Relaxed structures: amorphous Si46Al21Li21B12 oxide

A learned potential made each cell by melting and quenching, and DFT then relaxed it at 0 K.

A cell of the glass, with its volume free (Al9B5Li8O61Si18), relaxed in r2SCAN+rVV10:
101
Lattice="10.6187 0 0 0 10.6187 0 0 0 10.6187" pbc="T T T"
Si 7.326 0.271 0.008
O 2.903 7.239 0.044
Li 5.813 3.766 0.238
Li 1.366 6.263 0.283
O 3.905 9.366 0.448
O 4.421 2.23 0.479
O 10.175 2.651 0.821
O 1.582 4.295 0.799
Al 4.125 0.476 0.909
Si 10.124 1.093 0.877
O 5.973 10.584 0.941
O 8.576 0.567 0.995
O 7.472 5.183 1.148
Al 10.454 4.332 1.253
Al 3.208 7.974 1.647
Li 10.495 8.09 1.7
O 1.679 8.854 1.95
O 0.412 6.231 1.994
O 0.374 0.523 2.139
O 7.534 8.706 2.201
Al 5.954 9.37 2.294
O 3.113 0.424 2.361
Si 8.055 5.122 2.641
O 4.735 8.107 2.619
Si 1.697 10.339 2.633
O 9.414 4.281 2.695
O 2.867 6.573 2.927
Si 1.324 6.126 3.321
O 8.185 6.525 3.427
O 7.066 4.11 3.464
Si 8.214 8.129 3.517
O 9.75 8.694 3.556
O 5.851 10.478 3.623
Li 8.657 2.838 3.723
O 5.133 5.391 3.858
Al 4.349 6.912 3.95
B 5.78 4.244 3.954
O 1.141 4.688 4.072
O 1.373 9.966 4.224
O 3.079 3.024 4.305
O 0.978 7.216 4.482
Si 0.376 8.708 4.624
O 5.423 3.109 4.652
O 7.435 8.738 4.828
B 4.205 2.561 4.918
Si 6.762 10.261 4.906
O 7.898 0.804 5.002
Si 1.92 3.754 5.175
O 4.457 7.557 5.547
O 8.725 3.271 5.554
O 4.114 1.572 5.833
Li 9.802 5.131 5.782
O 0.959 2.61 5.854
Li 7.391 4.584 5.866
Si 8.35 1.858 6.182
O 8.354 6.183 6.166
Li 6.463 7.562 6.184
O 0.113 8.937 6.176
Li 1.601 10.516 6.172
O 2.537 4.651 6.317
O 5.9 10.195 6.27
O 3.319 9.914 6.667
Si 4.539 0.326 6.754
O 9.641 1.182 6.904
Al 3.653 8.191 6.958
O 7.115 1.997 7.215
O 6.36 5.574 7.187
Si 0.282 2.138 7.275
O 0.212 5.908 7.32
B 7.75 6.238 7.395
O 2.118 7.438 7.395
Al 0.309 7.686 7.412
Al 2.27 5.665 7.694
O 1.362 1.04 7.917
O 7.471 7.647 7.881
O 4.907 0.926 8.237
O 10.468 3.288 8.262
O 3.942 5.622 8.33
Si 5.436 5.117 8.44
Si 6.116 2.009 8.46
O 8.417 5.473 8.534
O 5.46 3.46 8.62
O 4.393 8.368 8.559
Al 10.187 4.958 8.699
O 9.925 8.284 8.721
Si 8.344 8.297 9.092
O 1.435 5.177 9.257
O 2.026 9.395 9.252
Si 1.501 0.286 9.355
O 2.827 3.326 9.612
O 7.716 9.749 9.553
Si 3.354 8.528 9.749
O 6.921 1.644 9.831
O 6.27 5.472 9.813
B 1.957 4.237 10.135
O 0.121 0.383 10.156
O 2.708 1.026 10.242
Si 7.935 5.725 10.222
B 3.332 2.295 10.304
O 8.162 7.337 10.409
O 9.611 5.114 10.458

A cell of the glass, with its volume free (Al8B5Li9O62Si19), relaxed in r2SCAN+rVV10:
103
Lattice="11.1064 0 0 0 11.1064 0 0 0 11.1064" pbc="T T T"
O 5.986 5.622 0.009
O 2.054 4.432 0.068
O 2.358 1.844 0.294
O 9.139 1.184 0.361
Si 3.142 3.286 0.361
O 6.735 2.877 0.526
Si 7.261 6.527 0.459
O 3.321 8.587 0.476
Al 8.476 2.762 0.585
Li 4.37 6.672 0.751
O 6.691 8.003 0.769
O 5.244 10.233 0.834
O 0.583 10.859 0.783
Si 6.756 9.651 0.912
Si 1.752 0.736 1.284
Si 3.936 9.675 1.545
Li 10.05 0.51 1.798
O 3.948 3.449 1.761
O 7.98 5.973 1.797
O 2.976 10.948 1.841
Li 5.602 2.217 1.958
O 9.116 3.542 2.003
O 7.369 10.056 2.374
O 1.085 1.492 2.577
O 4.014 6.295 2.556
Si 8.716 4.894 2.722
Al 3.735 4.656 3.013
O 4.224 9.09 2.991
O 5.685 0.87 3.226
O 10.051 5.582 3.411
O 2.061 4.556 3.571
Si 6.917 11.054 3.639
Li 4.06 0.069 3.743
O 8.337 0.839 3.835
B 0.983 0.988 3.831
Al 4.044 7.543 3.787
O 7.721 4.615 4.013
O 10.865 0.852 4.399
O 2.091 0.518 4.52
O 4.626 4.135 4.458
O 2.575 7.783 4.742
B 1.81 4.364 4.838
O 5.37 7.199 4.842
Si 9.409 1.335 4.924
Si 10.637 5.85 4.863
O 9.505 2.971 5.018
O 6.626 10.292 5.028
O 0.018 7.329 5.124
Si 8.398 4.081 5.354
O 0.616 4.776 5.454
B 4.069 3.866 5.626
Si 1.351 8.099 5.688
O 2.672 3.787 5.79
O 0.861 9.656 5.803
O 9.307 5.478 5.911
Si 1.743 10.991 6.019
O 9.162 0.856 6.416
Si 5.463 7.064 6.415
O 7.434 3.499 6.489
Al 6.469 9.987 6.729
O 3.119 10.475 6.694
O 4.785 3.663 6.815
O 1.129 1.124 6.866
O 6.465 5.829 6.898
O 4.025 6.451 6.942
Li 1.374 4.022 7.133
O 1.645 7.599 7.24
O 5.901 8.4 7.159
Si 6.232 4.286 7.287
B 9.285 6.053 7.335
B 8.592 0.312 7.544
O 8.047 10.173 7.493
O 5.445 0.036 7.628
O 9.663 7.254 7.63
Si 2.81 6.668 7.941
Si 3.926 10.971 8.039
O 8.965 5.028 8.183
O 2.085 5.304 8.341
O 3.21 1.325 8.405
Si 1.54 1.499 8.427
Li 4.414 2.751 8.541
Li 8.318 2.947 8.627
Li 8.8 8.775 8.558
O 8.578 1.058 8.693
O 1.094 3.015 8.746
O 6.383 3.827 8.819
Li 0.113 7.523 8.815
O 0.935 0.393 9.338
O 3.366 7.344 9.314
O 3.608 9.977 9.287
Al 1.22 4.55 9.676
Si 9.334 5.245 9.796
O 10.91 5.58 9.837
O 9.833 9.868 9.803
O 1.277 8.777 9.923
Si 2.882 8.723 10.006
Al 8.724 0.075 10.183
O 4.269 3.356 10.302
O 8.949 3.792 10.333
Al 0.324 10.21 10.262
O 8.419 6.462 10.394
Al 5.911 3.94 10.549
O 7.411 10.226 10.71

A cell of the glass, with its volume free (Al8B4Li8O58Si18), relaxed in r2SCAN+rVV10:
96
Lattice="10.6839 0 0 0 10.6839 0 0 0 10.6839" pbc="T T T"
Al 4.937 4.714 0.069
O 8.834 7.899 0.092
O 9.877 10.495 0.061
O 8.831 2.646 0.237
O 3.748 1.784 0.318
O 0.764 2.987 0.378
O 1.26 8.819 0.614
Li 6.965 2.288 0.721
Li 2.142 7.066 1.047
O 6.068 3.843 1.105
O 5.574 0.473 1.208
Si 10.007 3.29 1.161
O 3.505 4.816 1.22
Si 0.169 9.899 1.174
B 4.385 1.126 1.355
O 9.994 4.864 1.593
Si 8.569 8.287 1.646
Li 2.633 2.882 1.766
O 7.284 9.245 1.834
O 0.842 0.408 2.049
O 9.935 9.028 2.225
B 6.358 4.423 2.395
Si 4.074 5.713 2.444
O 3.731 1.241 2.536
O 9.919 2.425 2.536
O 5.674 5.715 2.54
O 8.455 6.931 2.473
O 3.409 7.168 2.477
O 7.752 4.421 2.693
Al 6.185 10.319 2.693
Si 8.959 5.438 2.76
Si 0.341 1.463 3.19
O 5.788 3.553 3.54
O 6.813 0.967 3.633
O 4.815 9.627 3.59
O 1.585 2.383 3.657
O 2.283 9.414 3.737
Al 3.368 0.092 3.802
O 3.597 4.907 3.832
Al 3.594 8.273 3.834
Li 0.454 9.194 4.017
O 9.686 5.498 4.208
O 10.426 0.595 4.437
Si 6.528 2.336 4.389
B 2.55 4.859 4.743
O 1.49 5.635 4.66
Al 4.778 4.038 5.098
O 7.823 2.94 5.171
Si 0.055 6.169 5.225
O 3.175 0.866 5.344
Al 2.168 2.264 5.345
O 3.81 7.398 5.287
O 0.05 7.778 5.309
O 5.331 2.381 5.512
O 2.916 3.856 5.644
Si 10.485 0.895 6.079
O 5.295 5.368 6.05
Li 4.747 0.799 6.275
O 0.763 2.151 6.32
O 8.472 9.046 6.261
Si 4.848 6.879 6.406
O 6.12 7.901 6.35
O 9.023 1.248 6.675
Si 8.178 2.627 6.713
O 10.544 5.691 6.741
Al 10.118 8.712 6.691
O 0.32 10.214 6.736
Si 7.142 8.857 7.116
O 6.379 10.339 7.328
O 8.873 3.857 7.439
O 6.904 2.273 7.651
O 4.193 7.018 7.889
Si 9.897 4.947 8.008
Si 6.437 0.916 8.363
O 10.174 8.306 8.41
O 4.797 1.146 8.648
O 7.554 8.208 8.565
Li 0.574 10.384 8.661
O 0.407 4.217 8.818
Li 3.897 10.102 8.808
O 2.354 2.362 8.936
O 10.494 1.605 8.984
O 9.097 5.991 8.954
Si 8.937 7.603 9.188
Si 0.849 2.773 9.397
O 4.623 3.684 9.396
Si 4.414 7.497 9.442
O 2.192 9.893 9.362
Si 3.888 2.295 9.462
O 7.425 0.666 9.625
O 5.059 8.949 9.572
Al 9.114 1.165 9.99
O 2.851 7.656 10.084
B 2.124 8.849 10.158
O 5.161 6.346 10.272
Li 6.388 9.656 10.636

A cell of the glass, with its volume free (Al9B5Li8O61Si18), relaxed in r2SCAN+rVV10:
101
Lattice="10.9501 0 0 0 10.9501 0 0 0 10.9501" pbc="T T T"
Si 9.478 2.192 0.215
O 8.306 6.149 0.205
Li 4.26 7.83 0.245
Li 1.345 9.425 0.579
O 3.559 2.529 0.838
O 8.082 1.708 0.896
Si 9.234 4.967 0.863
Si 5.744 10.186 0.947
Al 4.316 4.124 1.002
O 5.996 4.394 1.066
O 10.748 5.478 1.117
O 5.704 8.611 1.134
O 4.291 10.908 1.059
O 10.739 2.024 1.242
Li 7.404 7.769 1.168
O 10.672 10.34 1.548
O 1.958 0.6 1.723
Si 3.493 1.187 1.756
O 0.188 7.839 2.008
Si 0.412 0.789 2.1
O 8.568 4.476 2.235
O 6.639 10.838 2.175
Si 7.466 1.256 2.335
O 2.065 6.089 2.311
O 8.57 8.677 2.265
Si 0.45 6.257 2.389
Si 10.085 9.036 2.402
Al 6.882 4.154 2.497
O 3.893 4.607 2.663
O 6.494 2.437 2.959
B 3.043 5.54 3.085
O 8.678 0.981 3.322
O 3.977 1.409 3.262
Li 7.204 9.072 3.558
O 0.233 1.089 3.679
O 10.849 5.614 3.751
O 10.508 9.486 3.905
O 6.645 4.823 4.113
Al 5.202 2.02 4.297
Si 9.761 1.448 4.426
O 3.275 5.981 4.395
O 7.047 7.095 4.552
O 1.329 7.773 4.628
Li 4.788 4.822 4.704
B 7.42 5.797 4.682
O 9.755 2.986 4.769
Al 10.061 4.646 4.951
Si 0.714 9.226 4.959
O 6.299 1.073 5.214
O 2.01 10.199 5.205
Si 2.583 7.059 5.374
O 4.422 3.083 5.486
O 8.553 5.482 5.477
O 6.582 9.481 5.606
O 9.404 0.491 5.695
O 3.654 8.234 5.704
Al 6.799 7.849 6.099
Si 6.006 10.85 6.232
Si 3.143 9.673 6.264
O 10.888 9.334 6.371
O 4.358 10.684 6.365
B 3.505 2.958 6.51
O 2.332 3.612 6.495
O 10.699 4.982 6.631
O 2.039 6.419 6.714
O 8.396 7.752 6.87
Si 10.201 10.718 6.886
O 5.728 6.882 7.065
Al 1.431 4.867 7.245
Al 9.341 6.075 7.154
O 0.263 0.824 7.482
O 3.834 2.127 7.634
O 2.433 9.366 7.737
O 6.472 0.132 7.78
Li 1.328 7.612 8.041
O 10.409 7.356 8.131
O 9.255 10.034 8.077
Si 9.165 8.395 8.178
O 8.356 5.551 8.502
Si 5.151 7.179 8.534
B 3.124 1.54 8.624
O 5.029 8.779 8.728
O 3.714 6.48 8.842
O 1.855 4.971 8.965
Al 5.405 10.439 8.997
O 3.66 0.23 9.097
Li 8.023 0.239 9.241
Al 0.478 1.003 9.171
O 1.982 1.98 9.216
Si 2.54 9.854 9.322
B 3.021 5.481 9.503
O 8.235 8.081 9.476
Si 7.763 6.484 9.651
O 6.143 6.557 9.687
O 9.833 1.333 9.847
O 1.109 10.453 9.784
Li 2.127 3.477 10.441
O 2.844 8.775 10.428
O 6.335 10.68 10.444
O 3.434 4.979 10.699
O 9.361 3.744 10.752

A cell of the glass, with its volume free (Al8B5Li9O62Si19), relaxed in r2SCAN+rVV10:
103
Lattice="11.4332 0 0 0 11.4332 0 0 0 11.4332" pbc="T T T"
O 5.949 0.189 0.09
O 7.177 4.445 0.233
Si 7.283 6.075 0.192
O 8.206 2.003 0.304
O 0.184 6.358 0.271
O 6.488 9.224 0.257
O 8.266 10.809 0.334
Al 10.226 7.42 0.432
Si 9.174 0.711 0.515
O 8.73 6.565 0.581
Si 5.388 8.14 0.849
B 6.864 10.579 0.751
O 6.161 6.73 1.182
Li 5.723 1.051 1.856
O 9.718 1.035 2.004
O 10.662 7.845 2.129
Li 0.621 6.442 2.202
O 4.74 8.724 2.198
O 6.684 10.774 2.157
Al 5.256 10.177 2.914
O 4.349 0.311 3.025
O 10.347 10.225 3.097
Si 10.331 0.376 3.312
Si 10.249 8.659 3.436
O 0.335 1.076 3.64
O 0.685 5.491 3.829
Li 0.518 3.436 3.949
O 8.764 8.148 3.965
O 5.317 3.263 4.436
Si 3.939 0.048 4.572
O 9.446 0.742 4.605
O 11.245 8.451 4.705
B 7.774 8.797 4.659
O 4.834 10.075 4.696
Li 7.1 6.262 4.82
O 7.792 10.153 4.776
O 2.374 11.301 4.792
O 6.934 1.178 4.862
B 0.004 5.464 4.935
Si 1.129 0.879 5.08
B 4.752 4.289 5.229
O 10.557 4.401 5.182
O 6.72 8.102 5.181
Si 8.13 0.194 5.306
O 1.657 2.433 5.299
Si 5.762 2.081 5.474
O 5.572 5.312 5.593
O 4.494 1.095 5.669
O 3.565 4.087 5.84
Al 5.468 9.057 6.042
O 8.154 5.073 6.1
O 0.136 6.366 6.1
Si 0.055 8.056 6.245
O 0.255 0.351 6.261
Si 9.44 4.117 6.372
O 9.029 2.622 6.587
Si 2.41 3.193 6.568
O 4.072 8.376 6.745
Al 6.632 4.586 6.819
O 1.459 8.64 6.778
O 8.361 0.085 6.922
O 6.163 2.826 6.874
Li 10.214 1.184 6.993
O 1.446 4.256 7.233
O 6.208 10.049 7.238
O 10.363 8.422 7.305
Li 0.8 10.505 7.396
Si 2.861 8.938 7.617
O 2.98 2.157 7.658
Al 0.336 5.451 7.668
O 10.229 4.586 7.767
O 2.765 10.547 7.83
Li 7.895 2.065 7.988
Si 7.456 10.633 8.016
O 6.409 4.974 8.446
Li 4.774 2.749 8.486
Al 2.857 0.67 8.667
O 10.719 1.829 8.753
O 8.348 9.584 8.806
O 11.008 10.619 8.846
Al 10.064 9.136 8.913
O 7.012 0.411 9.033
O 0.467 6.555 8.961
O 2.807 8.171 9.046
Al 10.349 3.468 9.209
B 5.963 5.96 9.246
O 4.642 6.283 9.17
O 4.416 0.892 9.413
Si 11.33 0.581 9.616
O 8.646 3.416 9.61
O 1.488 0.742 9.734
Si 3.499 7.068 10.006
Si 5.852 0.897 10.086
O 0.201 4.264 10.082
O 6.829 6.572 10.13
O 6.197 2.519 10.178
Si 0.811 5.758 10.345
O 2.443 5.93 10.504
O 10.031 8.478 10.519
Li 8.169 9.107 10.69
Si 7.593 3.158 10.788
O 10.488 0.628 11.023
O 4.18 7.843 11.244

A cell of the glass, with its volume free (Al9B5Li8O61Si18), relaxed in r2SCAN+rVV10:
101
Lattice="10.9554 0 0 0 10.9554 0 0 0 10.9554" pbc="T T T"
Si 0.72 3.294 0.189
Li 6.525 4.441 0.282
O 3.305 6.448 0.279
O 10.506 6.602 0.316
Si 10.407 10.155 0.605
O 1.722 4.173 1.108
O 8.261 5.03 1.099
O 4.337 0.691 1.238
O 0.258 2.129 1.23
Li 6.105 7.892 1.18
Al 4.357 9.946 1.226
Si 5.011 2.136 1.377
O 9.548 0.243 1.473
O 0.553 9.407 1.505
O 2.93 8.968 1.604
B 1.622 8.65 1.756
Al 3.331 6.852 1.945
O 4.012 3.287 1.998
Al 10.828 6.511 2.037
O 5.275 6.348 2.134
O 1.459 7.33 2.152
Si 10.172 1.523 2.268
Si 8.949 4.387 2.387
O 5.5 9.254 2.35
O 6.179 2.27 2.536
O 8.915 2.643 2.522
Si 2.533 3.843 2.482
O 10.466 4.878 2.525
O 9.59 7.543 2.761
O 2.832 5.409 2.968
Li 5.245 3.683 3.541
B 5.571 6.318 3.468
Al 7.49 1.885 3.616
O 8.006 4.809 3.605
O 10.656 1.169 3.743
O 2.017 3.07 3.725
O 3.697 7.657 3.708
Si 5.057 8.649 3.751
O 7.65 0.195 3.906
O 10.814 9.717 3.938
O 6.205 7.468 4.037
Li 8.013 6.84 4.107
Si 10.006 8.363 4.082
O 5.052 5.407 4.389
Al 3.386 6.039 4.495
O 4.616 9.978 4.598
B 10.74 0.006 4.688
Li 0.733 2.479 4.8
O 10.897 7.202 4.836
O 8.579 8.736 4.808
O 7.552 2.742 5.165
Al 8.52 4.236 5.2
Si 8.216 10.32 5.173
O 1.028 0.144 5.416
O 10.277 3.926 5.456
O 9.615 0.032 5.629
O 8.279 5.93 5.783
O 2.344 6.269 5.84
B 4.129 9.565 5.812
Si 0.871 6.958 6.122
O 4.728 8.405 6.263
O 7.101 10.31 6.367
Si 1.568 10.111 6.544
O 3.186 10.221 6.507
O 1.292 8.466 6.604
Li 6.943 1.583 6.689
B 7.471 6.301 6.787
Si 10.667 4.33 6.978
O 0.074 5.94 7.12
Li 3.445 7.287 7.133
Al 6.233 8.975 7.119
O 7.169 7.535 7.269
O 1.033 3.533 7.51
O 6.911 5.251 7.518
O 9.207 3.905 7.685
O 1.025 10.6 7.97
O 6.605 2.809 8.225
Si 7.684 4.023 8.285
O 3.672 2.912 8.351
O 5.349 9.581 8.478
Si 2.219 3.546 8.667
O 4.032 7.31 8.92
O 2.478 5.142 9.031
Li 7.096 6.514 9.033
Al 5.143 3.217 9.255
O 0.419 8.346 9.392
Si 4.281 8.883 9.443
Si 1.192 9.811 9.355
O 8.964 6.801 9.478
O 2.789 9.563 9.594
O 5.028 4.972 9.734
O 7.786 4.537 9.781
Si 3.7 5.913 9.804
O 1.629 2.713 9.933
Si 10.069 7.747 10.179
O 0.398 10.776 10.394
O 10.436 4.047 10.495
Al 9.222 5.281 10.557
O 5.539 2.655 10.889
O 4.976 8.915 10.892
O 9.398 9.051 10.911
